Relaxed structures from a DFT study of Al(CH3CH(CH2)CH3)Cp adsorbed on Al/Ir-terminated IrAl(110)

They can include metastable forms and reference structures, such as a clean host or a free molecule. Learned potentials proposed many of the starting structures, and made any amorphous part.

A slab (Al57C9H14Ir56), relaxed in rev-vdW-DF2 with the first 56 atoms held:
136
Lattice="14.7277 0 0 -4.9092 12.1497 0 0 0 25" pbc="T T F"
Al 3.682 0 6
Al 11.046 0 6
Ir 1.227 0.868 6
Ir 8.591 0.868 6
Al 6.137 1.736 6
Al 13.5 1.736 6
Ir 3.682 2.603 6
Ir 11.046 2.603 6
Al 1.227 3.471 6
Al 8.591 3.471 6
Ir -1.227 4.339 6
Ir 6.137 4.339 6
Al 3.682 5.207 6
Al 11.046 5.207 6
Ir 1.227 6.075 6
Ir 8.591 6.075 6
Al -1.227 6.943 6
Al 6.137 6.943 6
Ir 3.682 7.811 6
Ir 11.046 7.811 6
Al 1.227 8.678 6
Al 8.591 8.678 6
Ir -1.227 9.546 6
Ir 6.137 9.546 6
Al -3.682 10.414 6
Al 3.682 10.414 6
Ir 1.227 11.282 6
Ir 8.591 11.282 6
Al 0 0 8.126
Al 7.364 0 8.126
Ir 4.909 0.868 8.126
Ir 12.273 0.868 8.126
Al 2.455 1.736 8.126
Al 9.819 1.736 8.126
Ir 0 2.603 8.126
Ir 7.364 2.603 8.126
Al 4.909 3.471 8.126
Al 12.273 3.471 8.126
Ir 2.455 4.339 8.126
Ir 9.819 4.339 8.126
Al 0 5.207 8.126
Al 7.364 5.207 8.126
Ir -2.455 6.075 8.126
Ir 4.909 6.075 8.126
Al 2.455 6.943 8.126
Al 9.819 6.943 8.126
Ir 0 7.811 8.126
Ir 7.364 7.811 8.126
Al -2.455 8.678 8.126
Al 4.909 8.678 8.126
Ir 2.455 9.546 8.126
Ir 9.819 9.546 8.126
Al 0 10.414 8.126
Al 7.364 10.414 8.126
Ir -2.455 11.282 8.126
Ir 4.909 11.282 8.126
Al 3.693 0.005 10.243
Ir 1.238 0.858 10.193
Ir 8.59 0.868 10.193
Ir 3.689 2.6 10.193
Ir 11.039 2.605 10.194
Ir 6.138 4.343 10.194
Ir -1.254 4.365 10.212
Ir 1.214 6.108 10.213
Ir 8.593 6.073 10.2
Ir 3.682 7.813 10.198
Ir 11.061 7.788 10.236
Al 8.584 8.672 10.24
Ir -1.209 9.524 10.236
Ir 6.136 9.542 10.197
Ir 1.232 11.279 10.2
Ir 8.591 11.271 10.196
Al 6.138 1.737 10.274
Al 13.5 1.732 10.254
Al 1.231 3.463 10.26
Al 8.587 3.469 10.26
Al 3.684 5.205 10.257
Al 11.035 5.199 10.291
Al -1.226 6.941 10.288
Al 6.138 6.943 10.272
Al 1.238 8.685 10.29
Al -3.684 10.417 10.292
Al 3.687 10.416 10.261
Al 6.137 12.146 10.267
Ir 4.888 0.865 12.272
Ir 12.265 0.868 12.27
Ir -0.013 2.593 12.261
Ir 7.37 2.609 12.273
Ir 2.478 4.337 12.265
Ir 9.785 4.319 12.284
Ir 4.911 6.065 12.271
Ir 7.381 7.835 12.27
Ir 9.787 9.549 12.319
Ir 2.481 9.568 12.283
Ir -2.447 11.311 12.32
Ir 4.907 11.277 12.272
Al 14.709 0.017 12.449
Al 0.055 5.136 12.38
Ir -2.417 6.077 12.406
Ir -0.015 7.774 12.407
Al 7.366 0.023 12.507
Al 2.439 1.749 12.52
Al 9.809 1.716 12.52
Al 12.249 3.438 12.456
Al 4.918 3.461 12.513
Al 7.349 5.214 12.505
Al 2.492 6.948 12.453
Al 9.805 6.944 12.458
Al -2.463 8.691 12.456
Al 4.931 8.677 12.507
Al 0.003 10.431 12.461
Al 7.356 10.433 12.541
Al -3.483 10.143 14.319
C -1.492 6.01 14.427
C -0.264 6.875 14.427
C -2.647 6.883 14.462
C -0.697 8.257 14.464
C -2.201 8.322 14.653
H -1.476 5.035 14.919
H 0.649 6.533 14.919
H 11.156 6.553 14.94
H -0.075 9.015 14.945
H 2.256 0.909 15.335
H -2.413 8.623 15.698
H 9.669 11.199 15.998
C -4.065 10.731 16.124
H -1.244 11.073 16.059
H 0.775 1.342 16.222
C 1.789 0.928 16.334
H 10.479 9.8 16.696
C -3.148 11.67 16.932
H 2.376 1.618 16.96
C -1.726 11.117 17.054
H -1.717 10.104 17.487
H -1.098 11.759 17.69
H -3.563 11.752 17.956

A slab (Al57C9H14Ir56), relaxed in rev-vdW-DF2 with the first 56 atoms held:
136
Lattice="14.7277 0 0 -4.9092 12.1497 0 0 0 25" pbc="T T F"
Al 3.682 0 6
Al 11.046 0 6
Ir 1.227 0.868 6
Ir 8.591 0.868 6
Al 6.137 1.736 6
Al 13.5 1.736 6
Ir 3.682 2.603 6
Ir 11.046 2.603 6
Al 1.227 3.471 6
Al 8.591 3.471 6
Ir -1.227 4.339 6
Ir 6.137 4.339 6
Al 3.682 5.207 6
Al 11.046 5.207 6
Ir 1.227 6.075 6
Ir 8.591 6.075 6
Al -1.227 6.943 6
Al 6.137 6.943 6
Ir 3.682 7.811 6
Ir 11.046 7.811 6
Al 1.227 8.678 6
Al 8.591 8.678 6
Ir -1.227 9.546 6
Ir 6.137 9.546 6
Al -3.682 10.414 6
Al 3.682 10.414 6
Ir 1.227 11.282 6
Ir 8.591 11.282 6
Al 0 0 8.126
Al 7.364 0 8.126
Ir 4.909 0.868 8.126
Ir 12.273 0.868 8.126
Al 2.455 1.736 8.126
Al 9.819 1.736 8.126
Ir 0 2.603 8.126
Ir 7.364 2.603 8.126
Al 4.909 3.471 8.126
Al 12.273 3.471 8.126
Ir 2.455 4.339 8.126
Ir 9.819 4.339 8.126
Al 0 5.207 8.126
Al 7.364 5.207 8.126
Ir -2.455 6.075 8.126
Ir 4.909 6.075 8.126
Al 2.455 6.943 8.126
Al 9.819 6.943 8.126
Ir 0 7.811 8.126
Ir 7.364 7.811 8.126
Al -2.455 8.678 8.126
Al 4.909 8.678 8.126
Ir 2.455 9.546 8.126
Ir 9.819 9.546 8.126
Al 0 10.414 8.126
Al 7.364 10.414 8.126
Ir -2.455 11.282 8.126
Ir 4.909 11.282 8.126
Ir 1.247 0.845 10.233
Ir 8.59 0.863 10.197
Ir 3.687 2.6 10.2
Ir 11.045 2.592 10.196
Al 1.24 3.478 10.239
Ir -1.218 4.33 10.192
Ir 6.136 4.339 10.194
Ir 1.234 6.072 10.194
Ir 8.585 6.077 10.194
Ir 3.684 7.814 10.194
Ir 11.019 7.836 10.214
Ir 6.139 9.544 10.2
Ir -1.241 9.579 10.214
Ir 1.227 11.284 10.198
Ir 8.606 11.258 10.234
Al 6.129 12.143 10.241
Al 3.693 0.006 10.291
Al 6.142 1.737 10.261
Al 13.497 1.738 10.288
Al 8.592 3.468 10.267
Al 3.683 5.208 10.274
Al 11.046 5.204 10.255
Al -1.223 6.934 10.261
Al 6.133 6.94 10.26
Al 1.229 8.676 10.258
Al 8.581 8.67 10.292
Al -3.681 10.412 10.289
Al 3.683 10.414 10.272
Ir 4.936 0.889 12.283
Ir 12.243 0.87 12.318
Ir 0.013 2.63 12.307
Ir 7.361 2.598 12.272
Ir 2.432 4.334 12.272
Ir 9.811 4.338 12.27
Ir 4.916 6.081 12.273
Ir 12.261 6.064 12.263
Ir 0.023 7.806 12.266
Ir 7.331 7.79 12.284
Ir 2.457 9.536 12.272
Ir 4.926 11.306 12.271
Al -0.006 0.011 12.444
Al 12.257 3.487 12.448
Al -2.4 8.607 12.381
Ir 9.856 9.552 12.41
Ir -2.471 11.245 12.41
Al 2.46 1.751 12.459
Al 9.811 1.754 12.54
Al 4.911 3.494 12.507
Al -0.017 5.216 12.535
Al 7.355 5.187 12.52
Al 2.463 6.931 12.511
Al 9.795 6.91 12.457
Al 4.895 8.685 12.505
Al 0.037 10.418 12.454
Al 7.351 10.416 12.459
Al 2.476 12.148 12.508
Al 13.707 1.454 14.309
C 10.777 9.489 14.432
C -2.723 10.354 14.432
C 9.623 10.362 14.467
C -3.156 11.736 14.467
C -4.66 11.801 14.663
H 2.378 0.344 14.946
H 10.794 8.514 14.925
H -1.81 10.012 14.925
H 8.697 10.03 14.943
H -0.557 4.207 15.562
H 1.312 2.598 15.674
H -4.865 12.096 15.713
C 13.269 2.304 16.042
H 12.22 2.649 15.97
C -0.544 3.489 16.408
C 0.903 3.034 16.602
H 13.286 1.558 16.86
H 1.558 3.874 16.879
H 0.969 2.275 17.401
H 12.642 4.588 17.495
C -1.056 4.23 17.646
H -0.423 5.099 17.883
H -1.058 3.563 18.524

A slab (Al57C9H14Ir56), relaxed in rev-vdW-DF2 with the first 56 atoms held:
136
Lattice="14.7277 0 0 -4.9092 12.1497 0 0 0 25" pbc="T T F"
Al 3.682 0 6
Al 11.046 0 6
Ir 1.227 0.868 6
Ir 8.591 0.868 6
Al 6.137 1.736 6
Al 13.5 1.736 6
Ir 3.682 2.603 6
Ir 11.046 2.603 6
Al 1.227 3.471 6
Al 8.591 3.471 6
Ir -1.227 4.339 6
Ir 6.137 4.339 6
Al 3.682 5.207 6
Al 11.046 5.207 6
Ir 1.227 6.075 6
Ir 8.591 6.075 6
Al -1.227 6.943 6
Al 6.137 6.943 6
Ir 3.682 7.811 6
Ir 11.046 7.811 6
Al 1.227 8.678 6
Al 8.591 8.678 6
Ir -1.227 9.546 6
Ir 6.137 9.546 6
Al -3.682 10.414 6
Al 3.682 10.414 6
Ir 1.227 11.282 6
Ir 8.591 11.282 6
Al 0 0 8.126
Al 7.364 0 8.126
Ir 4.909 0.868 8.126
Ir 12.273 0.868 8.126
Al 2.455 1.736 8.126
Al 9.819 1.736 8.126
Ir 0 2.603 8.126
Ir 7.364 2.603 8.126
Al 4.909 3.471 8.126
Al 12.273 3.471 8.126
Ir 2.455 4.339 8.126
Ir 9.819 4.339 8.126
Al 0 5.207 8.126
Al 7.364 5.207 8.126
Ir -2.455 6.075 8.126
Ir 4.909 6.075 8.126
Al 2.455 6.943 8.126
Al 9.819 6.943 8.126
Ir 0 7.811 8.126
Ir 7.364 7.811 8.126
Al -2.455 8.678 8.126
Al 4.909 8.678 8.126
Ir 2.455 9.546 8.126
Ir 9.819 9.546 8.126
Al 0 10.414 8.126
Al 7.364 10.414 8.126
Ir -2.455 11.282 8.126
Ir 4.909 11.282 8.126
Ir 8.608 0.846 10.238
Ir 1.227 0.863 10.196
Ir 3.681 2.592 10.195
Ir 11.05 2.601 10.201
Al 8.602 3.475 10.245
Ir -1.228 4.339 10.193
Ir 6.148 4.329 10.192
Ir 1.22 6.077 10.193
Ir 8.598 6.071 10.194
Ir 3.655 7.836 10.211
Ir 11.047 7.814 10.194
Ir -1.225 9.544 10.2
Ir 6.124 9.578 10.212
Ir 1.242 11.261 10.238
Ir 8.592 11.285 10.197
Al -1.233 12.143 10.243
Al 11.056 0.007 10.289
Al 6.136 1.737 10.296
Al 13.505 1.737 10.261
Al 1.227 3.468 10.265
Al 3.681 5.205 10.253
Al 11.047 5.208 10.274
Al -1.232 6.94 10.26
Al 6.141 6.934 10.258
Al 1.217 8.671 10.29
Al 8.593 8.676 10.257
Al -3.68 10.414 10.272
Al 3.682 10.413 10.288
Ir 4.879 0.875 12.326
Ir 12.3 0.89 12.282
Ir -0.002 2.599 12.272
Ir 7.37 2.634 12.326
Ir 2.445 4.337 12.266
Ir 9.798 4.335 12.273
Ir -2.448 6.081 12.273
Ir 4.899 6.065 12.258
Ir -0.033 7.79 12.284
Ir 7.386 7.806 12.264
Ir 9.821 9.537 12.271
Ir -2.439 11.305 12.271
Al 4.892 3.488 12.432
Al 4.964 8.608 12.379
Ir 2.493 9.547 12.404
Ir 4.897 11.245 12.404
Al 0.021 -0.001 12.508
Al 7.354 0.015 12.473
Al 2.444 1.75 12.532
Al 9.821 1.752 12.462
Al 12.277 3.494 12.507
Al -0.01 5.187 12.521
Al 7.352 5.219 12.53
Al 2.431 6.909 12.453
Al 9.827 6.933 12.511
Al -2.469 8.684 12.505
Al -0.013 10.417 12.459
Al 7.401 10.418 12.451
Al 6.319 1.479 14.334
C 3.425 9.474 14.423
C 4.652 10.341 14.423
C 2.269 10.346 14.46
C 4.217 11.722 14.46
C 2.713 11.785 14.647
H 9.748 0.331 14.94
H 3.443 8.498 14.914
H 1.345 10.015 14.94
H 5.566 9.998 14.914
H 3.575 2.98 15.201
H 5.621 4.542 15.187
H 2.501 12.088 15.69
C 6.01 1.913 16.251
C 3.672 2.908 16.298
C 5.677 4.434 16.284
H 3.269 1.929 16.603
H 6.73 4.564 16.578
H 5.624 0.967 16.683
H 7.031 2.032 16.669
C 5.129 3.077 16.73
H 3.032 3.692 16.731
H 5.094 5.261 16.719
H 5.145 3.067 17.838
